Relaxed structures from a DFT study of W at the coincidence interface of Ru(0001) with O-terminated α-quartz SiO2(0001)

They can include metastable forms and reference structures, such as a clean host or a free molecule. Learned potentials proposed many of the starting structures, and made any amorphous part.

A slab (O48Ru91Si20W), relaxed in r2SCAN with the first 25 atoms held:
160
Lattice="9.4652 2.342 0 -6.7608 7.0261 0 0 0 37.14" pbc="T T F"
Si 2.09 1.326 15.209
Si 6.592 3.058 15.228
Si 3.557 6.033 15.206
Si -1.089 5.077 15.303
O 6.552 4.449 16.041
O 3.452 4.636 15.992
O 1.813 2.608 16.143
O -4.709 7.048 16.205
O 6.249 1.89 16.342
O -1.665 6.231 16.326
O 3.222 7.204 16.305
O -0.812 3.856 16.372
Ru -3.401 7.061 17.901
Ru -0.624 2.4 18.028
Ru 2.076 2.408 18.04
Ru 4.856 2.367 17.996
Ru -1.95 4.682 17.99
Ru 0.694 4.678 18.018
Ru 3.458 4.68 17.973
Ru 6.185 4.686 17.969
Ru 2.101 7.044 17.993
Ru -5.979 7.071 17.987
Ru -0.599 7.055 17.959
Ru 4.692 7.06 17.988
Ru 7.449 2.318 18.052
O 3.89 1.611 6.592
O 0.244 5.343 6.637
O 0.016 1.895 6.681
O -3.057 4.983 6.696
O -2.378 3.614 7.166
W 0.234 3.616 7.423
O 1.875 3.565 7.79
Si 4.643 1.501 7.921
O -0.759 7.494 7.938
Si 0.286 6.338 7.959
Si -3.548 4.332 8.109
Si -0.178 1.183 8.189
O 4.405 6.241 8.342
O 8.008 2.62 8.429
O 1.787 6.6 8.508
O 5.391 2.83 8.59
O 1.189 0.605 8.78
O -0.451 2.646 8.906
O -0.28 5.053 8.928
O 3.751 0.988 9.232
Si 3.133 6.286 9.39
Si 6.728 2.763 9.452
O -2.905 4.887 9.463
Si 2.3 1.127 9.876
Si -1.436 4.986 10.142
O 3.052 4.911 10.217
O 6.772 4.131 10.326
O 1.934 2.601 10.464
O 3.382 7.464 10.456
O 0.145 8.554 10.484
O -1.241 6.358 10.874
O -1.232 3.797 11.172
O -4.599 7.182 11.15
Si 2.434 3.878 11.311
Si -1.93 2.409 11.607
Si -0.564 7.621 11.582
Si -5.321 5.855 11.685
O -0.817 1.385 12.133
O 1.259 4.657 12.129
O 4.989 1.347 12.278
O -4.132 4.961 12.297
O 3.482 3.423 12.449
O 0.545 7.122 12.635
O 6.517 5.09 12.807
O 3.054 8.559 12.821
Si 4.29 2.334 13.32
Si 1.181 5.791 13.296
Si -0.294 0.546 13.415
Si -3.421 4.14 13.483
O 2.654 6.071 13.865
O 0.875 1.352 14.144
O -2.11 4.866 14.08
O 5.408 3.094 14.155
O 3.434 1.42 14.333
O 7.972 2.654 14.473
O 0.316 5.399 14.598
O 5.053 6.325 14.713
Ru -0.61 0.801 20.035
Ru 2.095 0.8 20.029
Ru -1.986 3.145 20.04
Ru 3.448 3.147 20.046
Ru -3.328 5.504 20.004
Ru -0.628 5.506 20.025
Ru 2.084 5.486 20.018
Ru 4.794 5.492 20.02
Ru -1.967 7.825 20.02
Ru 3.419 7.838 20.049
Ru 0.734 3.143 20.063
Ru 6.14 3.169 20.057
Ru 0.732 7.83 20.068
Ru -0.624 2.37 22.184
Ru 2.092 2.37 22.173
Ru 4.784 2.37 22.17
Ru 7.498 2.38 22.185
Ru -1.984 4.717 22.159
Ru 0.738 4.718 22.168
Ru 3.438 4.715 22.176
Ru 6.129 4.724 22.176
Ru 2.083 7.047 22.173
Ru -6.028 7.063 22.178
Ru -3.32 7.057 22.165
Ru -0.624 7.057 22.17
Ru 4.79 7.054 22.167
Ru -0.618 0.812 24.319
Ru 2.087 0.809 24.323
Ru -1.971 3.154 24.319
Ru 0.731 3.154 24.322
Ru 3.437 3.155 24.319
Ru 6.139 3.153 24.324
Ru -3.326 5.498 24.316
Ru -0.622 5.494 24.313
Ru 2.084 5.495 24.32
Ru 4.787 5.498 24.319
Ru -1.973 7.836 24.32
Ru 0.731 7.838 24.319
Ru 3.437 7.836 24.322
Ru -0.621 2.374 26.456
Ru 2.085 2.374 26.453
Ru 4.789 2.373 26.453
Ru 7.493 2.372 26.456
Ru -1.972 4.716 26.451
Ru 0.73 4.716 26.451
Ru 3.437 4.715 26.457
Ru 6.141 4.717 26.45
Ru -6.027 7.058 26.455
Ru -3.323 7.057 26.453
Ru -0.62 7.056 26.451
Ru 2.085 7.058 26.451
Ru 4.788 7.058 26.453
Ru -0.619 0.812 28.589
Ru 2.085 0.813 28.59
Ru -1.972 3.155 28.589
Ru 0.734 3.154 28.59
Ru 3.437 3.154 28.589
Ru 6.141 3.156 28.59
Ru -3.323 5.496 28.591
Ru -0.62 5.496 28.59
Ru 2.084 5.497 28.588
Ru 4.79 5.496 28.588
Ru -1.971 7.838 28.591
Ru 0.733 7.838 28.589
Ru 3.437 7.838 28.591
Ru -0.621 2.375 30.637
Ru 2.084 2.376 30.638
Ru 4.79 2.375 30.637
Ru 7.494 2.375 30.637
Ru -1.97 4.718 30.636
Ru 0.733 4.714 30.637
Ru 3.437 4.718 30.638
Ru 6.141 4.715 30.637
Ru -6.028 7.059 30.637
Ru -3.323 7.058 30.636
Ru -0.621 7.06 30.636
Ru 2.088 7.059 30.636
Ru 4.787 7.059 30.637

A slab (O48Ru91Si20), relaxed in r2SCAN with the first 25 atoms held:
159
Lattice="9.4652 2.342 0 -6.7608 7.0261 0 0 0 37.14" pbc="T T F"
Si 2.09 1.326 15.209
Si 6.592 3.058 15.228
Si 3.557 6.033 15.206
Si -1.089 5.077 15.303
O 6.552 4.449 16.041
O 3.452 4.636 15.992
O 1.813 2.608 16.143
O -4.709 7.048 16.205
O 6.249 1.89 16.342
O -1.665 6.231 16.326
O 3.222 7.204 16.305
O -0.812 3.856 16.372
Ru -3.401 7.061 17.901
Ru -0.624 2.4 18.028
Ru 2.076 2.408 18.04
Ru 4.856 2.367 17.996
Ru -1.95 4.682 17.99
Ru 0.694 4.678 18.018
Ru 3.458 4.68 17.973
Ru 6.185 4.686 17.969
Ru 2.101 7.044 17.993
Ru -5.979 7.071 17.987
Ru -0.599 7.055 17.959
Ru 4.692 7.06 17.988
Ru 7.449 2.318 18.052
O -3.123 4.039 6.414
O 4.277 1.18 6.548
O 0.497 4.969 6.863
O 6.597 5.043 7.08
O -0.152 2.797 7.16
O 0.959 3.678 7.217
O -0.509 7.118 7.966
Si -1.788 8.172 7.973
Si -3.312 3.966 8.054
Si 0.626 6.014 8.211
O 2.132 6.582 8.435
O 5.609 2.561 8.502
Si -0.186 1.907 8.64
O 8.158 3.079 8.638
O 4.682 6.218 8.611
O 1.245 1.182 8.782
O -2.276 4.716 8.965
O -2.933 7.851 9.121
Si 6.829 2.768 9.526
O 0.399 5.086 9.485
Si 3.347 6.442 9.498
Si 2.467 1.312 9.832
O -0.575 2.95 9.767
Si -1.067 4.63 10.127
O 2.439 2.855 10.311
O 3.53 7.791 10.351
O 6.516 4.047 10.497
O 0.216 8.47 10.464
O 3.241 5.264 10.597
O -1.264 6.203 10.777
O -4.581 7.476 11.181
Si 2.601 4.018 11.395
O -1.722 3.989 11.5
Si -0.603 7.464 11.461
Si -2.184 2.466 11.711
Si -5.277 6.105 11.664
O 4.971 1.278 12.179
O 1.283 4.557 12.215
O -1.005 1.531 12.294
O -4.166 5.194 12.39
O 3.521 3.435 12.591
O 0.481 7.044 12.613
O 3.004 8.704 12.746
O 6.206 5.084 12.911
Si 4.32 2.231 13.278
Si 1.163 5.764 13.296
Si -0.344 0.634 13.438
Si -3.484 4.234 13.478
O 2.628 6.102 13.894
O 5.459 2.934 14.146
O -2.129 4.847 14.129
O 0.864 1.395 14.174
O 3.446 1.362 14.349
O 8.029 2.663 14.603
O 0.331 5.399 14.65
O 5.036 6.439 14.778
Ru -0.61 0.802 20.039
Ru 2.095 0.801 20.03
Ru -1.985 3.145 20.043
Ru 3.447 3.148 20.049
Ru -3.328 5.506 20.008
Ru -0.629 5.506 20.026
Ru 2.084 5.488 20.02
Ru 4.794 5.493 20.022
Ru -1.967 7.826 20.021
Ru 3.42 7.838 20.048
Ru 0.734 3.144 20.063
Ru 6.14 3.17 20.056
Ru 0.732 7.833 20.072
Ru -0.624 2.371 22.185
Ru 2.091 2.371 22.175
Ru 4.784 2.371 22.172
Ru 7.498 2.382 22.186
Ru -1.985 4.719 22.16
Ru 0.739 4.719 22.17
Ru 3.438 4.717 22.176
Ru 6.129 4.725 22.177
Ru 2.084 7.049 22.175
Ru -6.028 7.064 22.18
Ru -3.32 7.058 22.166
Ru -0.623 7.058 22.171
Ru 4.79 7.056 22.169
Ru -0.618 0.814 24.322
Ru 2.087 0.811 24.325
Ru -1.971 3.156 24.321
Ru 0.731 3.156 24.323
Ru 3.437 3.157 24.32
Ru 6.139 3.154 24.326
Ru -3.326 5.499 24.318
Ru -0.622 5.496 24.314
Ru 2.084 5.496 24.322
Ru 4.787 5.5 24.32
Ru -1.973 7.837 24.322
Ru 0.731 7.839 24.321
Ru 3.437 7.837 24.324
Ru -0.621 2.376 26.458
Ru 2.084 2.375 26.455
Ru 4.789 2.375 26.455
Ru 7.493 2.374 26.458
Ru -1.972 4.718 26.452
Ru 0.73 4.717 26.453
Ru 3.437 4.717 26.458
Ru 6.141 4.718 26.452
Ru -6.028 7.06 26.457
Ru -3.323 7.058 26.454
Ru -0.62 7.058 26.452
Ru 2.085 7.059 26.453
Ru 4.788 7.06 26.454
Ru -0.619 0.813 28.591
Ru 2.085 0.814 28.591
Ru -1.972 3.156 28.591
Ru 0.734 3.156 28.592
Ru 3.437 3.155 28.591
Ru 6.141 3.157 28.592
Ru -3.323 5.498 28.593
Ru -0.62 5.498 28.591
Ru 2.084 5.498 28.59
Ru 4.79 5.497 28.59
Ru -1.971 7.839 28.592
Ru 0.733 7.839 28.591
Ru 3.437 7.839 28.592
Ru -0.621 2.377 30.639
Ru 2.084 2.378 30.64
Ru 4.789 2.377 30.638
Ru 7.494 2.376 30.639
Ru -1.971 4.719 30.638
Ru 0.733 4.715 30.638
Ru 3.437 4.719 30.64
Ru 6.141 4.716 30.639
Ru -6.029 7.061 30.639
Ru -3.323 7.06 30.638
Ru -0.621 7.061 30.638
Ru 2.087 7.061 30.638
Ru 4.787 7.06 30.639
